Relaxed crystal structures

Sr2NiIrO6 (P21/c), relaxed in r2SCAN+U:
{"group": "P2_1/c", "cell": {"a": 5.58, "b": 5.548, "c": 9.64, "beta": 125.28}, "sites": [["Sr", "4e", 0.2524, 0.019, 0.7497], ["Ni", "2a", 0, 0, 0], ["Ir", "2d", 0.5, 0, 0.5], ["O", "4e", 0.2082, 0.0036, 0.2575], ["O", "4e", 0.2592, 0.7177, 0.0263], ["O", "4e", 0.3098, 0.2308, 0.0258]]}

CsNiO2 (Cmce), relaxed in r2SCAN+U:
{"group": "Cmce", "cell": {"a": 5.951, "b": 12.355, "c": 8.207}, "sites": [["Cs", "8f", 0, 0.1658, 0.5721], ["Ni", "8f", 0, 0.0477, 0.1433], ["O", "8e", 0.25, 0.0934, 0.25], ["O", "8f", 0, 0.0967, 0.9267]]}

Cs2NiCoO4 (Cmc21), relaxed in r2SCAN+U:
{"group": "Cmc2_1", "cell": {"a": 6.03, "b": 12.258, "c": 8.27}, "sites": [["Cs", "4a", 0, 0.415, 0.572], ["Cs", "4a", 0, 0.0874, 0.4268], ["Ni", "4a", 0, 0.2968, 0.14], ["Co", "4a", 0, 0.1999, 0.8507], ["O", "8b", 0.2476, 0.3386, 0.2517], ["O", "4a", 0, 0.348, 0.9276], ["O", "4a", 0, 0.1515, 0.0706]]}

Cs2NiFeO4 (Cmc21), relaxed in r2SCAN+U:
{"group": "Cmc2_1", "cell": {"a": 6.022, "b": 12.439, "c": 8.266}, "sites": [["Cs", "4a", 0, 0.4176, 0.572], ["Cs", "4a", 0, 0.0871, 0.4321], ["Ni", "4a", 0, 0.2989, 0.1456], ["Fe", "4a", 0, 0.204, 0.8627], ["O", "8b", 0.2494, 0.3404, 0.2523], ["O", "4a", 0, 0.3493, 0.9291], ["O", "4a", 0, 0.1529, 0.0771]]}

Cs3NiCoO5 (P1), relaxed in r2SCAN+U:
{"group": "P1", "cell": {"a": 5.59, "b": 6.842, "c": 12.035, "alpha": 88.2, "beta": 89.64, "gamma": 89.66}, "sites": [["Cs", "1a", 0, 0, 0], ["Cs", "1a", 0.0008, 0.7106, 0.3957], ["Cs", "1a", 0.0292, 0.0606, 0.6538], ["Cs", "1a", 0.5024, 0.707, 0.1676], ["Cs", "1a", 0.5057, 0.4166, 0.5632], ["Cs", "1a", 0.5261, 0.3564, 0.9096], ["Ni", "1a", 0.0023, 0.2106, 0.2822], ["Ni", "1a", 0.5025, 0.207, 0.281], ["Co", "1a", 0.0388, 0.5629, 0.7535], ["Co", "1a", 0.537, 0.8543, 0.8098], ["O", "1a", 0.0312, 0.3495, 0.8378], ["O", "1a", 0.2418, 0.0398, 0.2596], ["O", "1a", 0.263, 0.3775, 0.3043], ["O", "1a", 0.3332, 0.674, 0.7578], ["O", "1a", 0.4847, 0.9026, 0.9503], ["O", "1a", 0.5311, 0.0675, 0.7252], ["O", "1a", 0.7475, 0.0396, 0.2594], ["O", "1a", 0.7573, 0.3782, 0.3031], ["O", "1a", 0.8327, 0.7434, 0.8058], ["O", "1a", 0.9898, 0.5151, 0.613]]}

Sr2NiCoO5 (Ima2), relaxed in r2SCAN+U:
{"group": "Ima2", "cell": {"a": 15.784, "b": 5.534, "c": 5.424}, "sites": [["Sr", "8c", 0.1076, 0.0098, 0.499], ["Ni", "4a", 0, 0, 0.0012], ["Co", "4b", 0.25, 0.936, 0.9635], ["O", "8c", 0.9948, 0.2519, 0.2494], ["O", "8c", 0.1428, 0.0334, 0.0106], ["O", "4b", 0.25, 0.87, 0.6211]]}

Cs2ZnNiO4 (I-4), relaxed in r2SCAN+U:
{"group": "I-4", "cell": {"a": 6, "c": 8.014}, "sites": [["Zn", "2a", 0, 0, 0], ["Ni", "2c", 0, 0.5, 0.25], ["Cs", "2b", 0, 0, 0.5], ["Cs", "2d", 0, 0.5, 0.75], ["O", "8g", 0.0846, 0.2628, 0.1253]]}

Cs2ZnGeO4 (I-4), relaxed in r2SCAN+U:
{"group": "I-4", "cell": {"a": 5.957, "c": 8.1}, "sites": [["Zn", "2a", 0, 0, 0], ["Ge", "2c", 0, 0.5, 0.25], ["Cs", "2b", 0, 0, 0.5], ["Cs", "2d", 0, 0.5, 0.75], ["O", "8g", 0.0792, 0.2676, 0.1284]]}

Cs2GeO3 (Cmcm), relaxed in r2SCAN+U:
{"group": "Cmcm", "cell": {"a": 13.158, "b": 6.903, "c": 5.903}, "sites": [["Cs", "8g", 0.1561, 0.2966, 0.25], ["Ge", "4c", 0, 0.845, 0.25], ["O", "4a", 0, 0, 0], ["O", "8g", 0.1139, 0.7223, 0.25]]}

Sr2NiRhO6 (P21/c), relaxed in r2SCAN+U:
{"group": "P2_1/c", "cell": {"a": 5.553, "b": 5.524, "c": 9.6, "beta": 125.27}, "sites": [["Sr", "4e", 0.2522, 0.0183, 0.7498], ["Ni", "2a", 0, 0, 0], ["Rh", "2d", 0.5, 0, 0.5], ["O", "4e", 0.2106, 0.0028, 0.2565], ["O", "4e", 0.2566, 0.7187, 0.0247], ["O", "4e", 0.3067, 0.2298, 0.0238]]}

Na2NiFeO4 (Pc), relaxed in r2SCAN+U:
{"group": "Pc", "cell": {"a": 5.547, "b": 6.026, "c": 5.125, "beta": 107.11}, "sites": [["Ni", "2a", 0, 0.125, 0], ["Fe", "2a", -0.0095, 0.6249, 0.0041], ["Na", "2a", 0.4964, 0.3728, -0.0002], ["Na", "2a", 0.4938, 0.8775, 0.0017], ["O", "2a", 0.8103, 0.1109, 0.2657], ["O", "2a", 0.7814, 0.383, 0.7566], ["O", "2a", 0.1981, 0.8642, 0.252], ["O", "2a", 0.1912, 0.3642, 0.2244]]}

Na2NiFeO4 (P2/c), relaxed in r2SCAN+U:
{"group": "P2/c", "cell": {"a": 5.611, "b": 5.857, "c": 5.286, "beta": 109.59}, "sites": [["Ni", "2e", 0, 0.1232, 0.25], ["Fe", "2e", 0, 0.6323, 0.25], ["Na", "2f", 0.5, 0.3691, 0.25], ["Na", "2f", 0.5, 0.8786, 0.25], ["O", "4g", 0.7981, 0.1155, 0.53], ["O", "4g", 0.8011, 0.3672, 0.0255]]}

Na2NiFeO4 (C2/m), relaxed in r2SCAN+U:
{"group": "C2/m", "cell": {"a": 5.29, "b": 2.931, "c": 11.193, "beta": 109.6}, "sites": [["Ni", "2a", 0, 0, 0], ["Fe", "2c", 0, 0, 0.5], ["Na", "4i", 0.4839, 0, 0.2447], ["O", "4i", 0.2915, 0, 0.9039], ["O", "4i", 0.2597, 0, 0.3957]]}
